Relaxed structures from a DFT study of these cases:
- a large monolayer island on the (100) surface of Ir (Fm-3m); unreconstructed
- the step along [010] on the (100) surface of Ir (Fm-3m); unreconstructed, one layer high
- the step along [011] on the (100) surface of Ir (Fm-3m); unreconstructed, one layer high

They can include metastable forms, forms that only their symmetry keeps from distorting, and reference structures, such as a clean host or a free molecule. Many lattices were held, and may come from another functional.

A slab (28 Ir atoms), relaxed in PBEsol:
28
Lattice="3.8354 0 0 0 6.0643 0 0 0 28.4" pbc="T T F"
Ir 2.877 5.778 6.192
Ir 0.959 1.477 6.731
Ir 2.877 3.328 7.263
Ir 0.959 5.131 7.798
Ir 2.877 0.939 8.461
Ir 0.959 2.763 9.049
Ir 2.877 4.546 9.655
Ir 0.959 0.302 10.262
Ir 2.877 2.125 10.858
Ir 0.959 3.94 11.48
Ir 2.877 5.752 12.075
Ir 0.959 1.508 12.678
Ir 2.877 3.34 13.301
Ir 0.959 5.154 13.899
Ir 2.877 0.91 14.501
Ir 0.959 2.724 15.099
Ir 2.877 4.556 15.722
Ir 0.959 0.312 16.325
Ir 2.877 2.125 16.92
Ir 0.959 3.939 17.542
Ir 2.877 5.762 18.138
Ir 0.959 1.518 18.745
Ir 2.877 3.301 19.351
Ir 0.959 5.126 19.939
Ir 2.877 0.933 20.602
Ir 0.959 2.736 21.137
Ir 2.877 4.588 21.669
Ir 0.959 0.286 22.208

A slab (4 Ir atoms), relaxed in PBEsol:
4
Lattice="2.712 0 0 0 2.712 0 0 0 17.8" pbc="T T F"
Ir 0 0 6.104
Ir 1.356 1.356 7.92
Ir 0 0 9.88
Ir 1.356 1.356 11.696

A slab (5 Ir atoms), relaxed in PBEsol:
5
Lattice="2.712 0 0 0 2.712 0 0 0 19.7" pbc="T T F"
Ir 0 0 6.106
Ir 1.356 1.356 7.912
Ir 0 0 9.85
Ir 1.356 1.356 11.788
Ir 0 0 13.594

A slab (6 Ir atoms), relaxed in PBEsol:
6
Lattice="2.712 0 0 0 2.712 0 0 0 21.6" pbc="T T F"
Ir 0 0 6.097
Ir 1.356 1.356 7.91
Ir 0 0 9.838
Ir 1.356 1.356 11.762
Ir 0 0 13.69
Ir 1.356 1.356 15.503

A slab (7 Ir atoms), relaxed in PBEsol:
7
Lattice="2.712 0 0 0 2.712 0 0 0 23.5" pbc="T T F"
Ir 0 0 6.085
Ir 1.356 1.356 7.9
Ir 0 0 9.832
Ir 1.356 1.356 11.75
Ir 0 0 13.668
Ir 1.356 1.356 15.6
Ir 0 0 17.415

A slab (8 Ir atoms), relaxed in PBEsol:
8
Lattice="2.712 0 0 0 2.712 0 0 0 25.4" pbc="T T F"
Ir 0 0 6.08
Ir 1.356 1.356 7.892
Ir 0 0 9.827
Ir 1.356 1.356 11.746
Ir 0 0 13.654
Ir 1.356 1.356 15.573
Ir 0 0 17.508
Ir 1.356 1.356 19.32

A slab (9 Ir atoms), relaxed in PBEsol:
9
Lattice="2.712 0 0 0 2.712 0 0 0 27.3" pbc="T T F"
Ir 0 0 6.072
Ir 1.356 1.356 7.884
Ir 0 0 9.816
Ir 1.356 1.356 11.74
Ir 0 0 13.65
Ir 1.356 1.356 15.56
Ir 0 0 17.484
Ir 1.356 1.356 19.416
Ir 0 0 21.228

A slab (10 Ir atoms), relaxed in PBEsol:
10
Lattice="2.712 0 0 0 2.712 0 0 0 29.3" pbc="T T F"
Ir 0 0 6.114
Ir 1.356 1.356 7.927
Ir 0 0 9.858
Ir 1.356 1.356 11.779
Ir 0 0 13.694
Ir 1.356 1.356 15.606
Ir 0 0 17.521
Ir 1.356 1.356 19.442
Ir 0 0 21.373
Ir 1.356 1.356 23.186

A slab (11 Ir atoms), relaxed in PBEsol:
11
Lattice="2.712 0 0 0 2.712 0 0 0 31.2" pbc="T T F"
Ir 0 0 6.106
Ir 1.356 1.356 7.919
Ir 0 0 9.851
Ir 1.356 1.356 11.772
Ir 0 0 13.684
Ir 1.356 1.356 15.6
Ir 0 0 17.516
Ir 1.356 1.356 19.428
Ir 0 0 21.349
Ir 1.356 1.356 23.281
Ir 0 0 25.094

A slab (12 Ir atoms), relaxed in PBEsol:
12
Lattice="2.712 0 0 0 2.712 0 0 0 33.1" pbc="T T F"
Ir 0 0 6.098
Ir 1.356 1.356 7.91
Ir 0 0 9.843
Ir 1.356 1.356 11.765
Ir 0 0 13.676
Ir 1.356 1.356 15.59
Ir 0 0 17.51
Ir 1.356 1.356 19.424
Ir 0 0 21.335
Ir 1.356 1.356 23.257
Ir 0 0 25.19
Ir 1.356 1.356 27.002

A slab (13 Ir atoms), relaxed in PBEsol:
13
Lattice="2.712 0 0 0 2.712 0 0 0 35" pbc="T T F"
Ir 0 0 6.09
Ir 1.356 1.356 7.903
Ir 0 0 9.835
Ir 1.356 1.356 11.757
Ir 0 0 13.669
Ir 1.356 1.356 15.582
Ir 0 0 17.5
Ir 1.356 1.356 19.418
Ir 0 0 21.331
Ir 1.356 1.356 23.243
Ir 0 0 25.165
Ir 1.356 1.356 27.097
Ir 0 0 28.91

A slab (14 Ir atoms), relaxed in PBEsol:
14
Lattice="2.712 0 0 0 2.712 0 0 0 36.9" pbc="T T F"
Ir 0 0 6.081
Ir 1.356 1.356 7.894
Ir 0 0 9.827
Ir 1.356 1.356 11.748
Ir 0 0 13.661
Ir 1.356 1.356 15.575
Ir 0 0 17.492
Ir 1.356 1.356 19.408
Ir 0 0 21.325
Ir 1.356 1.356 23.239
Ir 0 0 25.152
Ir 1.356 1.356 27.073
Ir 0 0 29.006
Ir 1.356 1.356 30.819

A slab (20 Ir atoms), relaxed in PBEsol:
20
Lattice="3.8354 0 0 0 6.0643 0 0 0 23.5" pbc="T T F"
Ir 2.877 0.925 6.163
Ir 0.959 2.684 6.705
Ir 2.877 4.536 7.237
Ir 0.959 0.276 7.767
Ir 2.877 2.153 8.44
Ir 0.959 3.974 9.025
Ir 2.877 5.761 9.626
Ir 0.959 1.513 10.228
Ir 2.877 3.341 10.834
Ir 0.959 5.162 11.462
Ir 2.877 0.903 12.038
Ir 0.959 2.723 12.666
Ir 2.877 4.552 13.272
Ir 0.959 0.303 13.874
Ir 2.877 2.09 14.475
Ir 0.959 3.911 15.06
Ir 2.877 5.788 15.733
Ir 0.959 1.529 16.263
Ir 2.877 3.381 16.795
Ir 0.959 5.14 17.337

A slab (38 Ir atoms), relaxed in PBEsol:
38
Lattice="3.8354 0 0 1.9177 7.9069 0 0 0 29.2" pbc="T T F"
Ir 2.877 5.157 6.174
Ir 4.794 6.947 6.584
Ir 0.959 0.892 7.02
Ir 2.877 2.805 7.42
Ir 4.794 4.618 7.813
Ir 2.877 6.539 8.36
Ir 2.877 0.504 8.788
Ir 0.959 2.339 9.224
Ir 2.877 4.195 9.718
Ir 4.794 6.041 10.193
Ir 2.877 7.906 10.649
Ir 2.877 1.866 11.112
Ir 0.959 3.717 11.581
Ir 2.877 5.573 12.042
Ir 4.794 7.435 12.509
Ir 0.959 1.398 12.984
Ir 2.877 3.255 13.436
Ir 4.794 5.115 13.903
Ir 2.877 6.98 14.369
Ir 2.877 0.927 14.831
Ir 0.959 2.792 15.297
Ir 2.877 4.652 15.764
Ir 4.794 6.508 16.216
Ir 0.959 0.472 16.691
Ir 2.877 2.334 17.158
Ir 4.794 4.19 17.619
Ir 2.877 6.041 18.088
Ir 2.877 0.001 18.551
Ir 0.959 1.866 19.007
Ir 2.877 3.712 19.482
Ir 4.794 5.568 19.976
Ir 2.877 7.402 20.412
Ir 2.877 1.368 20.84
Ir 0.959 3.289 21.387
Ir 2.877 5.102 21.78
Ir 4.794 7.015 22.18
Ir 0.959 0.96 22.616
Ir 2.877 2.75 23.026

A slab (27 Ir atoms), relaxed in PBEsol:
27
Lattice="3.8354 0 0 1.9177 7.9069 0 0 0 24.1" pbc="T T F"
Ir 1.918 7.481 6.179
Ir 1.918 1.361 6.588
Ir 3.835 3.218 7.026
Ir 1.918 5.127 7.423
Ir 3.835 6.943 7.822
Ir 3.835 0.957 8.366
Ir 1.918 2.825 8.789
Ir 3.835 4.665 9.234
Ir 1.918 6.517 9.726
Ir 1.918 0.459 10.195
Ir 3.835 2.325 10.657
Ir 1.918 4.186 11.109
Ir 3.835 6.048 11.584
Ir 0 0 12.05
Ir 1.918 1.859 12.516
Ir 3.835 3.721 12.991
Ir 1.918 5.582 13.443
Ir 3.835 7.448 13.905
Ir 3.835 1.39 14.374
Ir 1.918 3.242 14.866
Ir 3.835 5.082 15.311
Ir 1.918 6.95 15.734
Ir 1.918 0.964 16.278
Ir 3.835 2.78 16.677
Ir 1.918 4.689 17.074
Ir 3.835 6.545 17.512
Ir 3.835 0.426 17.921

A slab (47 Ir atoms), relaxed in PBEsol:
47
Lattice="3.8354 0 0 0 9.7784 0 0 0 29.3" pbc="T T F"
Ir 1.918 5.689 6.178
Ir 0 7.495 6.507
Ir 1.918 9.367 6.856
Ir 0 1.496 7.214
Ir 1.918 3.393 7.53
Ir 0 5.225 7.841
Ir 1.918 7.168 8.297
Ir 0 9.06 8.649
Ir 1.918 1.133 8.982
Ir 0 3.024 9.359
Ir 1.918 4.901 9.767
Ir 0 6.766 10.146
Ir 1.918 8.645 10.524
Ir 0 0.758 10.898
Ir 1.918 2.634 11.253
Ir 0 4.504 11.642
Ir 1.918 6.383 12.022
Ir 0 8.269 12.4
Ir 1.918 0.378 12.78
Ir 0 2.251 13.151
Ir 1.918 4.138 13.523
Ir 0 6.018 13.903
Ir 1.918 7.896 14.272
Ir 0 0 14.65
Ir 1.918 1.883 15.028
Ir 0 3.76 15.397
Ir 1.918 5.641 15.777
Ir 0 7.527 16.149
Ir 1.918 9.401 16.52
Ir 0 1.509 16.9
Ir 1.918 3.395 17.278
Ir 0 5.274 17.658
Ir 1.918 7.145 18.047
Ir 0 9.02 18.402
Ir 1.918 1.134 18.776
Ir 0 3.013 19.154
Ir 1.918 4.878 19.533
Ir 0 6.755 19.941
Ir 1.918 8.645 20.318
Ir 0 0.719 20.651
Ir 1.918 2.61 21.003
Ir 0 4.554 21.459
Ir 1.918 6.386 21.77
Ir 0 8.282 22.086
Ir 1.918 0.411 22.444
Ir 0 2.283 22.793
Ir 1.918 4.089 23.122

A slab (34 Ir atoms), relaxed in PBEsol:
34
Lattice="3.8354 0 0 0 9.7784 0 0 0 24.4" pbc="T T F"
Ir 0.959 8.136 6.167
Ir 2.877 0.163 6.5
Ir 0.959 2.028 6.848
Ir 2.877 3.937 7.205
Ir 0.959 5.839 7.518
Ir 2.877 7.67 7.828
Ir 0.959 9.609 8.291
Ir 2.877 1.727 8.648
Ir 0.959 3.576 8.971
Ir 2.877 5.463 9.345
Ir 0.959 7.345 9.76
Ir 2.877 9.21 10.136
Ir 0.959 1.308 10.515
Ir 2.877 3.204 10.897
Ir 0.959 5.08 11.243
Ir 2.877 6.945 11.624
Ir 0.959 8.833 12.01
Ir 2.877 0.946 12.39
Ir 0.959 2.833 12.776
Ir 2.877 4.698 13.157
Ir 0.959 6.575 13.503
Ir 2.877 8.47 13.885
Ir 0.959 0.568 14.264
Ir 2.877 2.433 14.64
Ir 0.959 4.315 15.055
Ir 2.877 6.203 15.429
Ir 0.959 8.052 15.752
Ir 2.877 0.17 16.109
Ir 0.959 2.108 16.572
Ir 2.877 3.94 16.882
Ir 0.959 5.841 17.195
Ir 2.877 7.75 17.552
Ir 0.959 9.615 17.9
Ir 2.877 1.642 18.233

A slab (66 Ir atoms), relaxed in PBEsol:
66
Lattice="3.8354 0 0 0 13.5602 0 0 0 29.6" pbc="T T F"
Ir 0.959 6.16 6.16
Ir 2.877 7.979 6.39
Ir 0.959 9.865 6.637
Ir 2.877 11.793 6.894
Ir 0.959 0.125 7.161
Ir 2.877 2.021 7.423
Ir 0.959 3.942 7.634
Ir 2.877 5.789 7.85
Ir 0.959 7.75 8.195
Ir 2.877 9.655 8.442
Ir 0.959 11.525 8.684
Ir 2.877 13.436 8.958
Ir 0.959 1.778 9.21
Ir 2.877 3.673 9.482
Ir 0.959 5.566 9.784
Ir 2.877 7.458 10.065
Ir 0.959 9.359 10.336
Ir 2.877 11.263 10.608
Ir 0.959 13.15 10.872
Ir 2.877 1.49 11.132
Ir 0.959 3.39 11.397
Ir 2.877 5.285 11.686
Ir 0.959 7.177 11.959
Ir 2.877 9.081 12.231
Ir 0.959 10.988 12.513
Ir 2.877 12.883 12.774
Ir 0.959 1.221 13.037
Ir 2.877 3.114 13.307
Ir 0.959 5.013 13.578
Ir 2.877 6.914 13.856
Ir 0.959 8.814 14.123
Ir 2.877 10.713 14.395
Ir 0.959 12.613 14.67
Ir 2.877 0.948 14.93
Ir 0.959 2.847 15.205
Ir 2.877 4.746 15.477
Ir 0.959 6.646 15.744
Ir 2.877 8.547 16.022
Ir 0.959 10.446 16.293
Ir 2.877 12.34 16.563
Ir 0.959 0.677 16.826
Ir 2.877 2.572 17.087
Ir 0.959 4.479 17.369
Ir 2.877 6.383 17.641
Ir 0.959 8.275 17.914
Ir 2.877 10.17 18.203
Ir 0.959 12.07 18.468
Ir 2.877 0.41 18.728
Ir 0.959 2.297 18.992
Ir 2.877 4.201 19.264
Ir 0.959 6.102 19.535
Ir 2.877 7.994 19.816
Ir 0.959 9.887 20.118
Ir 2.877 11.782 20.39
Ir 0.959 0.125 20.642
Ir 2.877 2.035 20.916
Ir 0.959 3.905 21.158
Ir 2.877 5.81 21.405
Ir 0.959 7.771 21.75
Ir 2.877 9.618 21.966
Ir 0.959 11.539 22.177
Ir 2.877 13.436 22.439
Ir 0.959 1.768 22.706
Ir 2.877 3.695 22.963
Ir 0.959 5.581 23.21
Ir 2.877 7.4 23.44

A slab (47 Ir atoms), relaxed in PBEsol:
47
Lattice="3.8354 0 0 0 13.5602 0 0 0 24.5" pbc="T T F"
Ir 1.918 10.635 6.183
Ir 0 12.457 6.413
Ir 1.918 0.783 6.662
Ir 0 2.711 6.92
Ir 1.918 4.603 7.188
Ir 0 6.495 7.448
Ir 1.918 8.417 7.66
Ir 0 10.265 7.873
Ir 1.918 12.227 8.216
Ir 0 0.572 8.468
Ir 1.918 2.442 8.71
Ir 0 4.351 8.984
Ir 1.918 6.253 9.24
Ir 0 8.144 9.508
Ir 1.918 10.035 9.803
Ir 0 11.931 10.089
Ir 1.918 0.272 10.361
Ir 0 2.179 10.631
Ir 1.918 4.069 10.901
Ir 0 5.968 11.161
Ir 1.918 7.864 11.422
Ir 0 9.758 11.704
Ir 1.918 11.645 11.966
Ir 0 0 12.25
Ir 1.918 1.915 12.534
Ir 0 3.802 12.796
Ir 1.918 5.696 13.078
Ir 0 7.592 13.339
Ir 1.918 9.491 13.599
Ir 0 11.381 13.869
Ir 1.918 13.289 14.139
Ir 0 1.629 14.411
Ir 1.918 3.525 14.697
Ir 0 5.416 14.992
Ir 1.918 7.307 15.26
Ir 0 9.21 15.516
Ir 1.918 11.118 15.79
Ir 0 12.988 16.032
Ir 1.918 1.333 16.284
Ir 0 3.295 16.627
Ir 1.918 5.143 16.84
Ir 0 7.065 17.052
Ir 1.918 8.958 17.312
Ir 0 10.849 17.58
Ir 1.918 12.777 17.838
Ir 0 1.103 18.087
Ir 1.918 2.925 18.317

A slab (14 Ir atoms), relaxed in PBEsol:
14
Lattice="2.712 0 0 1.356 4.4974 0 0 0 27" pbc="T T F"
Ir 2.712 2.002 6.164
Ir 2.712 4.481 7.075
Ir 1.356 2.485 8.337
Ir 2.712 0.412 9.454
Ir 2.712 2.866 10.606
Ir 1.356 0.819 11.752
Ir 1.356 3.271 12.938
Ir 2.712 1.226 14.062
Ir 2.712 3.678 15.248
Ir 1.356 1.632 16.394
Ir 1.356 4.085 17.546
Ir 2.712 2.012 18.663
Ir 1.356 0.017 19.925
Ir 1.356 2.495 20.836

A slab (10 Ir atoms), relaxed in PBEsol:
10
Lattice="2.712 0 0 1.356 4.4974 0 0 0 22.4" pbc="T T F"
Ir 1.356 2.401 6.178
Ir 2.712 0.376 7.075
Ir 2.712 2.889 8.359
Ir 1.356 0.818 9.45
Ir 1.356 3.271 10.631
Ir 2.712 1.226 11.769
Ir 2.712 3.679 12.95
Ir 1.356 1.608 14.041
Ir 1.356 4.122 15.325
Ir 2.712 2.096 16.222

A slab (23 Ir atoms), relaxed in PBEsol:
23
Lattice="2.712 0 0 1.356 7.0461 0 0 0 28.2" pbc="T T F"
Ir 1.356 6.527 6.156
Ir 2.712 2.065 6.828
Ir 2.712 4.669 7.387
Ir 1.356 0.287 8.241
Ir 1.356 2.912 8.928
Ir 1.356 5.475 9.655
Ir 2.712 1.047 10.422
Ir 2.712 3.648 11.149
Ir 2.712 6.255 11.87
Ir 1.356 1.828 12.635
Ir 1.356 4.439 13.36
Ir 0 0 14.1
Ir 2.712 2.607 14.84
Ir 2.712 5.219 15.565
Ir 1.356 0.791 16.33
Ir 1.356 3.399 17.051
Ir 1.356 5.999 17.778
Ir 2.712 1.572 18.545
Ir 2.712 4.134 19.272
Ir 2.712 6.759 19.959
Ir 1.356 2.377 20.813
Ir 1.356 4.981 21.372
Ir 2.712 0.519 22.044

A slab (17 Ir atoms), relaxed in PBEsol:
17
Lattice="2.712 0 0 1.356 7.0461 0 0 0 23.8" pbc="T T F"
Ir 1.356 0.26 6.167
Ir 1.356 2.847 6.841
Ir 1.356 5.453 7.402
Ir 2.712 1.065 8.252
Ir 2.712 3.693 8.938
Ir 2.712 6.258 9.678
Ir 1.356 1.826 10.433
Ir 1.356 4.433 11.152
Ir 0 0 11.9
Ir 2.712 2.613 12.648
Ir 2.712 5.22 13.367
Ir 1.356 0.788 14.122
Ir 1.356 3.353 14.862
Ir 1.356 5.981 15.548
Ir 2.712 1.593 16.398
Ir 2.712 4.199 16.959
Ir 2.712 6.786 17.633

A slab (33 Ir atoms), relaxed in PBEsol:
33
Lattice="2.712 0 0 1.356 9.6839 0 0 0 29.2" pbc="T T F"
Ir 1.356 5.895 6.179
Ir 1.356 8.543 6.672
Ir 2.712 1.497 7.172
Ir 2.712 4.151 7.56
Ir 2.712 6.862 8.193
Ir 2.712 9.526 8.715
Ir 1.356 2.487 9.207
Ir 1.356 5.118 9.753
Ir 1.356 7.794 10.313
Ir 2.712 0.761 10.866
Ir 2.712 3.411 11.373
Ir 2.712 6.061 11.901
Ir 2.712 8.734 12.468
Ir 1.356 1.713 13.001
Ir 1.356 4.364 13.529
Ir 1.356 7.019 14.049
Ir 0 0 14.6
Ir 2.712 2.665 15.151
Ir 2.712 5.319 15.671
Ir 2.712 7.971 16.199
Ir 1.356 0.95 16.732
Ir 1.356 3.623 17.299
Ir 1.356 6.273 17.827
Ir 1.356 8.923 18.334
Ir 2.712 1.89 18.887
Ir 2.712 4.566 19.447
Ir 2.712 7.197 19.993
Ir 1.356 0.157 20.485
Ir 1.356 2.822 21.007
Ir 1.356 5.533 21.64
Ir 1.356 8.187 22.028
Ir 2.712 1.141 22.528
Ir 2.712 3.789 23.021

A slab (24 Ir atoms), relaxed in PBEsol:
24
Lattice="2.712 0 0 1.356 9.6839 0 0 0 24.4" pbc="T T F"
Ir 2.712 8.181 6.194
Ir 1.356 1.138 6.688
Ir 1.356 3.774 7.181
Ir 1.356 6.429 7.565
Ir 1.356 9.145 8.212
Ir 2.712 2.121 8.73
Ir 2.712 4.762 9.216
Ir 2.712 7.394 9.76
Ir 1.356 0.394 10.341
Ir 1.356 3.044 10.88
Ir 1.356 5.686 11.374
Ir 1.356 8.338 11.901
Ir 2.712 1.346 12.499
Ir 2.712 3.998 13.026
Ir 2.712 6.64 13.52
Ir 2.712 9.29 14.059
Ir 1.356 2.29 14.64
Ir 1.356 4.922 15.184
Ir 1.356 7.563 15.67
Ir 2.712 0.539 16.188
Ir 2.712 3.254 16.835
Ir 2.712 5.91 17.219
Ir 2.712 8.546 17.712
Ir 1.356 1.503 18.206

A slab (52 Ir atoms), relaxed in PBEsol:
52
Lattice="2.712 0 0 1.356 15.039 0 0 0 29.6" pbc="T T F"
Ir 1.356 6.622 6.156
Ir 1.356 9.292 6.445
Ir 1.356 11.969 6.766
Ir 1.356 14.669 7.116
Ir 2.712 2.31 7.456
Ir 2.712 4.972 7.644
Ir 2.712 7.734 8.095
Ir 2.712 10.419 8.412
Ir 2.712 13.086 8.736
Ir 1.356 0.738 9.086
Ir 1.356 3.441 9.415
Ir 1.356 6.105 9.77
Ir 1.356 8.814 10.141
Ir 1.356 11.499 10.496
Ir 1.356 14.183 10.828
Ir 2.712 1.826 11.173
Ir 2.712 4.516 11.504
Ir 2.712 7.204 11.849
Ir 2.712 9.905 12.226
Ir 2.712 12.593 12.569
Ir 1.356 0.242 12.904
Ir 1.356 2.933 13.241
Ir 1.356 5.622 13.588
Ir 1.356 8.307 13.931
Ir 1.356 11.002 14.294
Ir 1.356 13.695 14.631
Ir 2.712 1.344 14.969
Ir 2.712 4.037 15.306
Ir 2.712 6.732 15.669
Ir 2.712 9.417 16.012
Ir 2.712 12.106 16.359
Ir 2.712 14.797 16.696
Ir 1.356 2.446 17.031
Ir 1.356 5.134 17.374
Ir 1.356 7.835 17.751
Ir 1.356 10.522 18.096
Ir 1.356 13.213 18.427
Ir 2.712 0.856 18.772
Ir 2.712 3.54 19.104
Ir 2.712 6.225 19.459
Ir 2.712 8.934 19.83
Ir 2.712 11.598 20.185
Ir 2.712 14.301 20.514
Ir 1.356 1.953 20.864
Ir 1.356 4.619 21.188
Ir 1.356 7.305 21.505
Ir 1.356 10.067 21.956
Ir 1.356 12.729 22.144
Ir 2.712 0.37 22.484
Ir 2.712 3.07 22.834
Ir 2.712 5.747 23.155
Ir 2.712 8.417 23.444

A slab (37 Ir atoms), relaxed in PBEsol:
37
Lattice="2.712 0 0 1.356 15.039 0 0 0 24.4" pbc="T T F"
Ir 2.712 11.762 6.144
Ir 2.712 14.432 6.436
Ir 1.356 2.072 6.759
Ir 1.356 4.769 7.112
Ir 1.356 7.446 7.448
Ir 1.356 10.109 7.631
Ir 1.356 12.872 8.083
Ir 2.712 0.522 8.404
Ir 2.712 3.184 8.732
Ir 2.712 5.876 9.084
Ir 2.712 8.575 9.405
Ir 2.712 11.237 9.756
Ir 2.712 13.95 10.125
Ir 1.356 1.602 10.499
Ir 1.356 4.282 10.823
Ir 1.356 6.963 11.168
Ir 1.356 9.652 11.491
Ir 1.356 12.336 11.824
Ir 0 0 12.2
Ir 2.712 2.703 12.576
Ir 2.712 5.387 12.909
Ir 2.712 8.076 13.232
Ir 2.712 10.757 13.577
Ir 2.712 13.437 13.901
Ir 1.356 1.089 14.275
Ir 1.356 3.802 14.644
Ir 1.356 6.463 14.995
Ir 1.356 9.163 15.316
Ir 1.356 11.855 15.668
Ir 1.356 14.517 15.996
Ir 2.712 2.167 16.317
Ir 2.712 4.93 16.769
Ir 2.712 7.593 16.952
Ir 2.712 10.27 17.288
Ir 2.712 12.967 17.641
Ir 1.356 0.607 17.964
Ir 1.356 3.277 18.256
